Relaxed structures from a DFT study of an N vacancy near the interface of Si3N4 on Si(111)

They can include metastable forms and reference structures, such as a clean host or a free molecule. Learned potentials proposed many of the starting structures, and made any amorphous part.

A periodic cell (H25N82Si172, charge +3), relaxed in r2SCAN:
279
Lattice="11.5491 0 0 0 13.3358 0 -0.9832 0.6514 26.3475" pbc="T T T"
Si 7.444 6.49 0.447
Si 1.604 3.352 0.466
Si 11.141 6.664 0.507
Si 3.627 6.882 0.624
Si 1.791 10.065 0.628
Si 11.22 0.273 0.712
Si 5.28 3.577 0.68
Si 5.704 10.189 0.712
Si 3.485 0.146 0.751
Si 9.33 10.214 0.915
Si 9.347 3.355 0.983
Si 7.492 0.158 1.139
Si 1.644 5.649 1.183
Si 11.313 8.965 1.293
Si 7.491 8.831 1.382
Si 1.577 12.325 1.437
Si 3.49 2.353 1.539
Si 5.477 5.724 1.539
Si 3.712 9.07 1.48
Si 5.468 12.386 1.541
Si 7.267 2.452 1.602
Si 9.326 5.63 1.606
Si 11.332 2.375 1.702
Si 9.436 12.393 1.793
Si 1.685 5.664 3.666
Si 11.33 8.989 3.73
Si 3.649 9.026 3.829
Si 7.459 8.959 3.782
Si 1.634 12.353 3.82
Si 3.566 2.364 3.885
Si 7.397 2.398 3.935
Si 5.525 5.719 3.894
Si 9.36 5.688 3.935
Si 5.489 12.387 3.878
Si 11.315 2.356 4.008
Si 9.431 12.367 4.071
Si 1.705 7.88 4.537
Si 3.581 4.592 4.628
Si 11.332 4.605 4.648
Si 9.407 7.928 4.624
Si 7.432 11.227 4.595
Si 3.58 11.253 4.606
Si 1.686 1.221 4.712
Si 5.497 1.267 4.7
Si 9.344 1.283 4.741
Si 7.433 4.6 4.718
Si 5.545 7.93 4.678
Si 11.344 11.189 4.679
Si 1.701 7.882 6.924
Si 3.596 11.253 6.947
Si 5.517 1.267 7.046
Si -0.247 4.584 7.01
Si 3.595 4.574 7.01
Si 5.526 7.931 7.024
Si 9.383 7.918 6.981
Si -0.225 11.25 7.013
Si 7.417 11.256 6.965
Si 1.686 1.243 7.06
Si 9.345 1.261 7.085
Si 7.45 4.593 7.055
Si 1.704 10.12 7.713
Si 9.366 10.157 7.709
Si 1.667 3.484 7.838
Si -0.224 6.806 7.756
Si 3.618 6.787 7.796
Si 7.451 6.819 7.796
Si 5.511 10.165 7.796
Si -0.249 13.493 7.833
Si 3.623 13.451 7.794
Si 5.543 3.491 7.86
Si 9.373 3.477 7.863
Si 7.418 13.469 7.862
Si 1.697 10.158 10.03
Si 9.355 10.161 10.026
Si -0.228 6.794 10.098
Si 7.42 6.807 10.138
Si 3.638 13.441 10.123
Si 1.648 3.495 10.21
Si 5.574 3.488 10.239
Si 9.35 3.452 10.234
Si 3.634 6.759 10.158
Si 5.5 10.168 10.155
Si -0.249 13.534 10.199
Si 7.402 13.463 10.251
Si -0.236 9.06 10.714
Si 3.622 2.342 10.834
Si 3.574 9.002 10.837
Si 7.462 9.046 10.838
Si 9.371 5.716 10.875
Si 1.706 12.376 10.871
Si 9.387 12.352 10.886
Si 1.696 5.734 11.004
Si -0.265 2.424 11.12
Si 5.562 5.704 11.112
Si 5.487 12.342 11.116
Si 7.458 2.331 11.17
Si -0.28 9.07 12.994
Si 3.608 2.333 13.125
Si 3.476 9.03 13.144
Si 7.401 9.063 13.149
Si 9.349 5.782 13.188
Si 9.377 12.326 13.202
Si 1.678 12.434 13.199
Si 1.776 5.797 13.384
Si -0.292 2.559 13.543
Si 5.596 5.718 13.549
Si 5.405 12.3 13.547
Si 7.469 2.286 13.638
Si 9.38 8.034 13.879
Si -0.184 11.247 13.893
Si 1.682 1.347 14.038
Si 5.446 8.083 14.003
Si 7.463 11.226 14.035
Si 3.659 4.465 14.097
Si 1.54 8.06 14.085
Si -0.238 5.041 14.218
Si 3.401 11.113 14.175
Si 9.562 1.053 14.305
Si 5.328 1.201 14.346
Si 7.652 4.646 14.36
H 7.651 11.024 15.502
N 9.694 8.209 15.589
N 5.405 8.698 15.616
N 0.159 11.217 15.624
N 1.961 1.438 15.74
N 3.534 3.874 15.696
H 7.106 2.157 15.796
N -0.526 5.862 15.821
N 1.049 8.426 15.796
N 3.01 10.449 15.804
N 9.868 13.581 15.855
N 8.109 4.801 16.045
H 9.359 9.087 15.978
N 4.786 1.224 16.064
H 6.166 8.369 16.207
Si 3.346 2.234 16.32
Si -0.409 7.608 16.319
Si 1.341 10.104 16.324
H 1.53 0.775 16.392
Si 9.74 4.996 16.649
Si 4.316 9.571 16.617
H -0.274 3.167 16.676
Si -0.567 12.393 16.664
N 7.16 2.253 16.809
N 10.299 3.376 16.852
N 7.061 13.01 17.249
Si 8.781 13.357 17.195
Si 7.113 3.94 17.277
Si 4.031 4.391 17.288
Si 5.957 1.145 17.374
N 5.638 4.624 17.506
H 3.233 7.625 17.49
H 8.201 7.843 17.527
H 3.507 12.471 17.59
H 1.982 5.373 17.71
N 5.231 10.576 17.654
N 9.686 11.902 17.662
N 0.661 13.058 17.731
N 3.668 8.501 17.773
N 3.267 2.865 17.894
N 10.855 8.145 18.041
N 1.002 10.398 18.019
Si 6.631 11.501 18.018
N 2.924 5.507 18.062
H 0.308 0.551 18.206
N 9.605 5.798 18.165
Si 9.665 2.709 18.29
N 9.404 1.036 18.43
Si 9.288 7.42 18.4
N 7.867 10.357 18.521
N 3.219 12.163 18.515
N 8.193 3.608 18.648
Si 1.554 11.934 18.715
H 10.121 5.373 18.928
N 5.141 1.422 19.01
Si 0.099 9.329 19.029
Si 4.469 11.165 19.149
Si 9.26 11.208 19.135
H 0.178 3.506 19.176
Si 4.458 8.37 19.273
N -0.579 2.89 19.447
N 6.145 8.114 19.357
H 7.348 1.059 19.54
Si 3.771 2.538 19.455
N 5.904 12.065 19.46
Si 7.36 9.253 19.67
Si 3.11 5.545 19.77
Si 8.709 0.661 19.939
H 1.651 1.693 19.901
N 8.489 7.771 19.99
N 10.359 10.139 20.003
N 3.727 7.115 20.124
Si 7.822 4.19 20.179
N 4.143 9.816 20.229
Si 5.587 13.57 20.162
N 4.089 4.137 20.282
N 6.623 5.413 20.279
N 1.212 8.984 20.332
N 8.617 12.322 20.317
N 2.44 1.966 20.483
Si 6.84 7.012 20.46
N 1.483 11.951 20.451
N 1.571 6.082 20.615
Si 2.218 7.674 20.775
H 9.091 7.868 20.815
N 9.326 4.555 20.934
Si 10.374 3.152 21.012
N 9.175 1.815 21.152
N 6.808 3.248 21.236
Si 5.533 4.407 21.222
N 7.219 9.935 21.21
N 4.379 12.913 21.254
Si 1.356 10.467 21.369
N 6.558 0.659 21.56
Si 2.765 12.501 21.61
Si 7.772 11.544 21.716
N 0.386 3.891 21.832
Si 10.207 10.05 21.774
Si 7.611 1.952 21.966
Si 0.743 5.54 21.986
Si 3.814 9.696 21.972
N 6.527 7.354 22.133
Si 2.054 1.951 22.194
N 2.789 8.252 22.324
N 2.735 10.916 22.328
Si 9.467 5.062 22.528
Si 6.609 8.972 22.534
N 0.163 10.262 22.522
N -0.747 6.197 22.609
N 9.153 11.146 22.605
Si 5.494 13.123 22.561
N 9.572 8.654 22.74
N 2.432 13.67 22.751
N 5.219 4.987 22.868
N 5.084 9.567 23.039
N 6.561 11.896 23.01
N 0.557 1.829 23.172
N 3.299 2.695 23.254
N 8.102 5.553 23.319
N 9.914 3.579 23.367
N 1.827 5.862 23.371
Si 6.486 6.114 23.381
Si 0.038 3.415 23.467
N 7.79 1.89 23.666
Si 2.433 7.386 23.686
Si 10.521 7.521 23.693
Si 8.893 9.9 23.787
Si 3.297 1.067 24.011
Si 4.371 3.868 23.972
N 4.953 13.886 24.002
N 7.279 9.519 24.079
Si 5.958 10.659 24.061
H 1.721 5.268 24.197
Si 0.126 9.695 24.158
Si 6.334 1.515 24.555
Si 9.094 2.652 24.574
Si 0.58 1.653 24.882
N 5.558 2.967 24.863
N 10.152 10.087 24.918
H 2.063 10.807 24.917
Si 8.381 5.709 25.005
N 0.636 3.474 25.115
H 3.662 8.558 25.11
H 6.233 3.645 25.215
N 6.752 6.446 25.153
N 9.722 6.884 25.162
N 3.03 7.761 25.203
N 1.154 10.503 25.25
H 4.87 12.214 25.192
N 10.343 1.455 25.343
H 3.73 5.729 25.308
H 10.192 11.029 25.294
N 2.156 0.964 25.366
N 3.87 4.731 25.378
N 5.042 11.221 25.368
N 8.551 4.034 25.583
H 7.661 13.323 25.579
H 8.163 11.257 25.826
N 7.064 0.757 25.854

A periodic cell (H25N82Si172, charge -1), relaxed in r2SCAN:
279
Lattice="11.5491 0 0 0 13.3358 0 -0.9832 0.6514 26.3475" pbc="T T T"
Si 1.608 3.398 0.479
Si 7.412 6.507 0.457
Si 11.109 6.666 0.467
Si 3.666 6.928 0.563
Si 1.763 10.093 0.633
Si 3.462 0.171 0.748
Si 11.216 0.303 0.71
Si 5.259 3.602 0.683
Si 5.676 10.215 0.709
Si 9.322 10.251 0.881
Si 9.332 3.365 0.994
Si 7.474 0.181 1.139
Si 1.653 5.705 1.137
Si 11.283 8.983 1.192
Si 7.474 8.865 1.363
Si 1.555 12.345 1.44
Si 3.684 9.095 1.478
Si 5.448 12.41 1.539
Si 3.474 2.372 1.551
Si 7.244 2.472 1.6
Si 9.307 5.645 1.596
Si 5.446 5.746 1.553
Si 11.324 2.404 1.7
Si 9.422 12.421 1.787
Si 1.671 5.698 3.637
Si 11.307 9.007 3.68
Si 3.639 9.047 3.826
Si 7.449 8.981 3.773
Si 1.618 12.381 3.824
Si 3.55 2.385 3.898
Si 7.38 2.414 3.937
Si 5.513 5.735 3.905
Si 9.341 5.706 3.93
Si 5.474 12.409 3.879
Si 11.302 2.379 4.009
Si 9.422 12.387 4.068
Si 1.678 7.909 4.519
Si 3.555 4.616 4.625
Si 11.318 4.63 4.635
Si 9.395 7.947 4.613
Si 7.415 11.247 4.589
Si 3.56 11.27 4.602
Si 1.664 1.242 4.723
Si 5.476 1.285 4.705
Si 9.327 1.301 4.738
Si 7.416 4.614 4.725
Si 5.529 7.95 4.675
Si 11.325 11.196 4.666
Si 1.69 7.906 6.915
Si 3.587 11.275 6.946
Si -0.254 4.608 7.005
Si 3.584 4.598 7.013
Si 9.375 7.938 6.976
Si 5.519 7.951 7.026
Si -0.235 11.268 7.006
Si 7.41 11.276 6.965
Si 1.675 1.267 7.073
Si 5.508 1.287 7.054
Si 9.337 1.282 7.087
Si 7.443 4.611 7.063
Si 1.686 10.14 7.707
Si 9.352 10.174 7.704
Si 1.651 3.506 7.843
Si -0.238 6.825 7.753
Si 3.6 6.808 7.793
Si 7.437 6.838 7.796
Si 5.495 10.184 7.792
Si -0.265 13.509 7.833
Si 3.606 13.468 7.795
Si 5.527 3.51 7.862
Si 9.362 3.496 7.864
Si 7.404 13.487 7.861
Si 1.69 10.175 10.03
Si 9.355 10.18 10.027
Si -0.231 6.815 10.102
Si 7.421 6.826 10.142
Si 3.631 13.461 10.128
Si 1.646 3.515 10.222
Si 5.569 3.508 10.249
Si 9.351 3.475 10.242
Si 3.628 6.782 10.165
Si 5.497 10.187 10.156
Si -0.256 13.55 10.206
Si 7.402 13.484 10.257
Si -0.251 9.076 10.713
Si 3.61 2.356 10.831
Si 3.558 9.022 10.831
Si 7.45 9.066 10.83
Si 9.36 5.736 10.877
Si 1.691 12.391 10.869
Si 9.373 12.366 10.885
Si 1.683 5.753 11.009
Si -0.277 2.439 11.123
Si 5.551 5.723 11.111
Si 5.474 12.36 11.111
Si 7.449 2.348 11.169
Si -0.27 9.086 13.001
Si 3.611 2.351 13.126
Si 3.479 9.049 13.143
Si 7.41 9.085 13.147
Si 9.362 5.808 13.196
Si 9.385 12.348 13.21
Si 1.671 12.454 13.204
Si 1.777 5.808 13.401
Si -0.291 2.573 13.56
Si 5.601 5.737 13.559
Si 5.405 12.32 13.551
Si 7.478 2.309 13.652
Si 9.373 8.052 13.876
Si -0.196 11.258 13.893
Si 1.67 1.364 14.027
Si 5.444 8.099 13.988
Si 7.454 11.247 14.023
Si 3.646 4.481 14.083
Si 1.533 8.066 14.078
Si -0.249 5.041 14.216
Si 3.387 11.129 14.164
Si 9.546 1.067 14.308
Si 5.324 1.214 14.337
Si 7.644 4.662 14.353
H 7.642 11.04 15.492
N 9.687 8.23 15.592
N 5.412 8.736 15.597
N 0.155 11.231 15.63
N 1.962 1.441 15.734
N 3.531 3.875 15.682
H 7.1 2.167 15.802
N -0.54 5.878 15.829
N 1.042 8.438 15.798
N 3.002 10.466 15.803
N 9.869 13.595 15.868
N 8.104 4.815 16.047
H 9.365 9.116 15.973
N 4.787 1.23 16.065
H 6.179 8.417 16.186
Si 3.348 2.239 16.307
Si -0.419 7.623 16.324
Si 1.336 10.114 16.328
H 1.539 0.773 16.385
Si 4.322 9.6 16.605
H -0.281 3.188 16.703
Si 9.729 5.016 16.661
Si -0.567 12.402 16.675
N 7.153 2.269 16.815
N 10.296 3.402 16.892
Si 8.792 13.382 17.215
Si 7.104 3.956 17.275
Si 4.017 4.4 17.274
N 7.072 13.032 17.256
Si 5.954 1.157 17.377
N 5.624 4.637 17.495
H 3.237 7.655 17.482
H 8.204 7.878 17.546
N 5.238 10.612 17.636
H 3.483 12.495 17.611
H 1.958 5.352 17.674
N 9.692 11.926 17.689
N 0.666 13.059 17.748
N 3.691 8.523 17.759
N 3.258 2.871 17.881
N 2.895 5.511 18.029
N 10.852 8.156 18.048
N 0.994 10.401 18.023
Si 6.638 11.524 18.025
H 0.309 0.552 18.221
N 9.585 5.818 18.177
Si 9.661 2.741 18.332
Si 9.284 7.444 18.423
N 9.411 1.064 18.451
N 7.872 10.386 18.543
N 3.208 12.167 18.532
N 8.17 3.63 18.657
Si 1.544 11.922 18.743
N 5.126 1.435 19.007
H 10.074 5.38 18.951
Si 0.114 9.32 19.054
Si 4.474 11.175 19.147
H 0.173 3.528 19.235
Si 9.275 11.223 19.166
Si 4.466 8.387 19.268
Si 3.756 2.559 19.447
N 6.159 8.153 19.369
H 7.351 1.073 19.545
N -0.599 2.929 19.5
N 5.896 12.094 19.453
Si 3.068 5.566 19.744
Si 7.373 9.287 19.703
H 1.678 1.601 19.914
Si 8.709 0.687 19.96
N 8.487 7.788 20.012
N 10.363 10.137 20.025
N 3.755 7.099 20.072
Si 7.784 4.213 20.186
N 4.169 9.836 20.218
Si 5.559 13.585 20.167
N 4.061 4.151 20.258
N 6.591 5.446 20.287
N 1.259 8.965 20.311
N 8.635 12.349 20.345
N 2.428 1.993 20.477
Si 6.824 7.044 20.483
N 1.464 11.923 20.478
N 1.576 6.111 20.607
Si 2.291 7.679 20.823
H 9.081 7.879 20.847
N 9.272 4.566 20.948
Si 10.362 3.202 21.074
N 9.153 1.846 21.17
N 6.763 3.27 21.231
Si 5.49 4.433 21.214
N 7.258 9.982 21.236
N 4.364 12.911 21.265
Si 1.367 10.407 21.404
N 6.523 0.698 21.552
Si 2.748 12.48 21.631
Si 10.201 10.018 21.821
Si 7.828 11.571 21.766
N 0.365 4.011 21.851
Si 7.582 1.982 21.962
Si 0.659 5.691 22
Si 3.853 9.689 21.982
Si 2.048 1.974 22.19
N 6.518 7.391 22.155
N 2.934 8.251 22.302
N 2.75 10.909 22.335
Si 9.401 5.098 22.536
N 10.653 6.282 22.538
N 0.174 10.092 22.533
Si 6.683 9.01 22.581
Si 5.492 13.138 22.561
N 9.408 8.677 22.727
N 9.213 11.198 22.654
N 2.399 13.684 22.74
N 5.153 5.006 22.856
N 5.151 9.644 23.028
N 6.606 11.963 23.037
N 0.561 1.929 23.162
N 3.303 2.701 23.235
N 8.004 5.499 23.332
H 2.504 5.711 23.343
N 9.923 3.624 23.378
Si 6.416 6.136 23.386
N 1.594 6.171 23.393
Si 0.076 3.539 23.494
N 7.781 1.906 23.658
Si 10.383 7.555 23.703
Si 2.09 7.861 23.794
Si 8.944 9.951 23.854
Si 3.274 1.075 24.004
Si 4.359 3.869 23.983
N 4.935 13.903 23.996
N 7.308 9.59 24.135
Si 5.982 10.713 24.08
Si 0.323 9.406 24.179
Si 6.326 1.526 24.548
Si 9.092 2.668 24.565
Si 0.56 1.703 24.871
N 5.565 2.984 24.852
N 10.245 10.055 24.944
Si 8.287 5.682 25.018
H 4.067 8.015 25.065
H 2.12 10.65 25.063
H 10.381 11.044 25.143
N 0.621 3.488 25.152
H 6.247 3.657 25.199
N 6.667 6.446 25.156
N 9.596 6.848 25.17
N 3.133 7.632 25.196
H 4.863 12.263 25.203
N 10.329 1.47 25.33
H 3.46 5.648 25.3
N 1.141 10.509 25.295
N 2.136 0.992 25.358
N 3.844 4.708 25.379
N 5.05 11.275 25.378
N 8.502 4.011 25.59
H 7.633 13.321 25.583
H 8.176 11.326 25.8
N 7.041 0.763 25.851

A periodic cell (H25N82Si172, net moment 1 μB), relaxed in r2SCAN:
279
Lattice="11.5491 0 0 0 13.3358 0 -0.9832 0.6514 26.3475" pbc="T T T"
Si 7.467 6.509 0.397
Si 11.184 6.692 0.409
Si 3.497 6.919 0.563
Si 11.231 0.347 0.735
Si 1.611 3.361 0.66
Si 5.28 3.616 0.697
Si 5.694 10.207 0.686
Si 1.74 10.383 0.691
Si 3.548 0.225 0.804
Si 9.331 10.245 0.911
Si 9.342 3.419 1.002
Si 7.522 0.2 1.126
Si 11.346 9.033 1.249
Si 1.611 5.676 1.301
Si 5.438 5.811 1.442
Si 7.489 8.86 1.377
Si 3.641 9.144 1.365
Si 5.505 12.409 1.55
Si 7.265 2.493 1.602
Si 9.351 5.703 1.572
Si 1.6 12.529 1.607
Si 3.534 2.408 1.658
Si 11.29 2.423 1.797
Si 9.46 12.429 1.794
Si 1.645 5.711 3.733
Si 11.328 9.044 3.712
Si 5.501 5.79 3.829
Si 7.453 9.001 3.778
Si 3.616 9.088 3.752
Si 7.385 2.447 3.941
Si 9.359 5.751 3.913
Si 5.501 12.428 3.89
Si 1.642 12.457 3.943
Si 3.581 2.409 3.977
Si 11.282 2.392 4.087
Si 9.427 12.41 4.077
Si 1.693 7.942 4.548
Si 3.579 4.657 4.646
Si 5.51 7.992 4.643
Si 9.404 7.981 4.624
Si 3.585 11.293 4.618
Si 7.432 11.262 4.61
Si 5.508 1.3 4.745
Si 11.296 4.649 4.694
Si 7.41 4.668 4.684
Si 11.338 11.238 4.702
Si 1.676 1.308 4.809
Si 9.312 1.316 4.782
Si 1.691 7.936 6.937
Si 3.591 4.625 7.028
Si 7.433 4.64 7.036
Si 11.278 4.625 7.046
Si 5.505 7.976 7.004
Si 9.374 7.958 6.985
Si -0.238 11.285 7.038
Si 3.597 11.287 6.962
Si 7.412 11.289 6.983
Si 1.677 1.298 7.137
Si 5.519 1.298 7.084
Si 9.323 1.29 7.123
Si 1.693 10.165 7.734
Si 9.351 10.187 7.729
Si -0.238 6.849 7.768
Si 3.602 6.834 7.807
Si 7.426 6.862 7.785
Si 5.501 10.196 7.809
Si 3.615 13.482 7.821
Si 1.654 3.541 7.871
Si 5.532 3.53 7.868
Si 9.341 3.515 7.875
Si -0.267 13.527 7.865
Si 7.403 13.492 7.901
Si 9.342 10.179 10.048
Si -0.24 6.827 10.111
Si 7.402 6.836 10.136
Si 1.689 10.189 10.055
Si 1.639 3.531 10.239
Si 9.331 3.483 10.248
Si 3.619 6.795 10.173
Si 5.493 10.192 10.172
Si 3.631 13.467 10.151
Si -0.262 13.552 10.23
Si 5.563 3.516 10.252
Si 7.393 13.483 10.285
Si -0.253 9.085 10.725
Si 3.605 2.368 10.847
Si 9.346 5.747 10.872
Si 3.559 9.031 10.853
Si 7.439 9.065 10.858
Si 1.693 12.402 10.899
Si 9.369 12.365 10.901
Si 1.677 5.766 11.019
Si -0.286 2.448 11.124
Si 5.538 5.729 11.113
Si 5.47 12.36 11.14
Si 7.437 2.352 11.18
Si -0.283 9.078 13.007
Si 3.586 2.351 13.142
Si 9.335 5.805 13.188
Si 3.474 9.04 13.164
Si 7.383 9.071 13.177
Si 9.378 12.334 13.217
Si 1.676 12.445 13.234
Si 1.757 5.806 13.402
Si 7.452 2.301 13.648
Si -0.312 2.57 13.551
Si 5.568 5.726 13.552
Si 5.397 12.309 13.577
Si 9.361 8.047 13.884
Si -0.195 11.247 13.898
Si 1.65 1.363 14.047
Si 5.422 8.073 14.028
Si 7.451 11.238 14.038
Si 3.617 4.477 14.111
Si 1.525 8.06 14.085
Si -0.27 5.033 14.205
Si 3.393 11.108 14.203
Si 9.528 1.062 14.298
Si 7.611 4.662 14.333
Si 5.289 1.208 14.351
H 7.642 11.019 15.503
N 9.687 8.222 15.594
N 0.162 11.212 15.629
N 3.477 3.891 15.715
N 5.356 8.623 15.666
N 1.921 1.462 15.756
H 7.018 2.151 15.762
N -0.565 5.86 15.814
N 1.04 8.418 15.802
N 3.009 10.427 15.832
N 9.841 13.551 15.837
N 8.04 4.843 16.024
H 9.353 9.097 15.99
N 4.74 1.228 16.073
Si 3.31 2.249 16.339
Si -0.422 7.604 16.32
H 6.063 8.208 16.271
Si 1.336 10.094 16.335
H 1.516 0.769 16.392
H -0.394 3.136 16.603
Si 9.68 4.996 16.615
N 10.164 3.337 16.698
Si 4.294 9.53 16.671
Si -0.579 12.383 16.663
N 7.102 2.26 16.771
Si 7.046 3.955 17.236
N 7.012 12.977 17.227
Si 8.737 13.287 17.157
Si 3.982 4.412 17.307
Si 5.924 1.14 17.374
N 5.59 4.659 17.482
H 8.225 7.827 17.533
H 3.55 12.382 17.542
H 3.221 7.599 17.579
N 9.664 11.858 17.633
N 5.216 10.537 17.699
N 0.642 13.05 17.735
H 1.977 5.494 17.782
N 3.646 8.483 17.849
N 3.248 2.878 17.918
N 10.864 8.125 18.046
N 1.007 10.397 18.026
Si 6.605 11.476 18.038
N 2.936 5.551 18.109
H 0.326 0.566 18.197
Si 9.541 2.662 18.152
N 9.592 5.764 18.156
N 9.299 0.996 18.375
Si 9.302 7.391 18.414
N 7.849 10.326 18.515
N 3.243 12.154 18.482
N 8.114 3.591 18.591
Si 1.58 11.945 18.703
H 9.989 5.272 18.949
N 5.143 1.423 19.02
H 0.057 3.504 18.955
Si 0.11 9.319 19.039
Si 9.252 11.17 19.117
N -0.659 2.837 19.214
Si 4.459 11.152 19.197
N 6.127 8.086 19.381
Si 4.431 8.371 19.363
H 7.298 0.975 19.519
Si 3.774 2.537 19.475
N 5.898 12.058 19.483
Si 7.352 9.221 19.672
Si 3.114 5.58 19.825
Si 8.678 0.609 19.915
H 1.622 1.911 19.947
N 8.496 7.744 19.989
N 10.368 10.138 19.979
Si 7.761 4.125 20.145
Si 5.646 13.585 20.182
N 4.084 4.144 20.291
N 6.606 5.381 20.28
N 3.714 7.145 20.27
N 4.136 9.819 20.304
N 8.615 12.278 20.298
N 1.192 8.99 20.364
N 1.574 11.979 20.429
N 2.471 1.926 20.511
Si 6.85 6.976 20.462
N 1.575 6.072 20.602
Si 10.39 3.08 20.819
H 9.103 7.837 20.814
N 9.252 4.399 20.899
Si 2.169 7.666 20.933
N 9.199 1.75 21.099
N 6.762 3.181 21.211
Si 5.523 4.382 21.242
N 7.225 9.904 21.208
Si 1.425 10.507 21.347
N 4.422 12.991 21.29
N 6.654 0.614 21.589
N 0.246 3.709 21.556
Si 2.814 12.548 21.628
Si 7.779 11.507 21.719
Si 0.626 5.333 21.782
Si 10.281 10.105 21.76
Si 7.671 1.949 21.965
N 6.587 7.324 22.132
Si 3.772 9.644 22.089
Si 2.106 1.987 22.235
N 10.708 6.177 22.272
N 2.784 10.967 22.353
Si 9.494 4.97 22.466
N 2.583 8.318 22.476
Si 6.64 8.939 22.537
N 0.193 10.563 22.477
N 9.159 11.113 22.597
Si 5.554 13.127 22.595
N 9.786 8.668 22.711
N 2.439 13.679 22.802
N 5.242 4.986 22.873
N 6.57 11.848 23.008
N 5.115 9.498 23.085
N 3.446 2.658 23.225
N 0.734 2.06 23.302
N 1.394 5.024 23.288
N 8.121 5.464 23.281
Si 6.534 6.082 23.369
N 10.121 3.754 23.537
Si -0.822 7.394 23.487
Si 0.317 3.705 23.58
N 7.902 1.974 23.66
Si 9.022 9.834 23.771
Si 1.504 8.288 23.901
Si 3.369 1.08 24.033
Si 4.409 3.872 23.982
H 1.617 5.678 24.023
N 5.046 13.916 24.033
N 7.375 9.483 24.055
Si 6.016 10.607 24.074
Si 0.395 10.306 24.184
Si 6.429 1.595 24.547
Si 9.243 2.733 24.587
H 3.423 7.394 24.738
N 5.662 3.049 24.872
Si 8.487 5.703 24.938
N 10.311 10.1 24.873
Si 0.654 1.772 24.976
N 9.862 6.86 25.046
N 6.844 6.456 25.127
N 2.502 7.541 25.146
H 1.637 12.136 25.113
H 6.363 3.731 25.162
H 5.061 12.25 25.199
H 3.075 5.325 25.344
N 0.906 11.467 25.334
N 2.25 0.996 25.422
N 10.391 1.481 25.374
N 0.676 3.457 25.393
N 3.845 4.671 25.386
H 10.161 10.964 25.383
N 5.147 11.245 25.376
N 8.589 4.064 25.623
H 7.749 13.398 25.585
H 8.204 11.267 25.812
N 7.133 0.818 25.855
